Relaxed crystal structures

FeAsS (P21/c), relaxed in r2SCAN:
{"group": "P2_1/c", "cell": {"a": 5.697, "b": 5.643, "c": 5.714, "beta": 111.72}, "sites": [["Fe", "4e", 0.2126, 0.0087, 0.2038], ["As", "4e", 0.3527, 0.6304, 0.1288], ["S", "4e", 0.1523, 0.1304, 0.8225]]}

VFeH (Pmma), relaxed in r2SCAN:
{"group": "Pmma", "cell": {"a": 4.362, "b": 2.855, "c": 4.315}, "sites": [["V", "2e", 0.25, 0, 0.2327], ["Fe", "2f", 0.25, 0.5, 0.6856], ["H", "2b", 0, 0.5, 0]]}

FeSbSe (P21/c), relaxed in r2SCAN:
{"group": "P2_1/c", "cell": {"a": 6.205, "b": 6.099, "c": 6.211, "beta": 113.35}, "sites": [["Fe", "4e", 0.2096, 0.0089, 0.202], ["Sb", "4e", 0.3569, 0.638, 0.1248], ["Se", "4e", 0.1461, 0.1376, 0.8278]]}

NaFeN (P63mc), relaxed in r2SCAN:
{"group": "P6_3mc", "cell": {"a": 3.236, "c": 9.424}, "sites": [["Na", "2b", "1/3", "2/3", 0], ["Fe", "2a", 0, 0, 0.2348], ["N", "2b", "1/3", "2/3", 0.6971]]}

FeAsTe (P21/c), relaxed in r2SCAN:
{"group": "P2_1/c", "cell": {"a": 6.202, "b": 6.102, "c": 6.227, "beta": 114.13}, "sites": [["Fe", "4e", 0.2146, 0.0094, 0.2077], ["As", "4e", 0.143, 0.1478, 0.8376], ["Te", "4e", 0.3464, 0.6285, 0.1342]]}
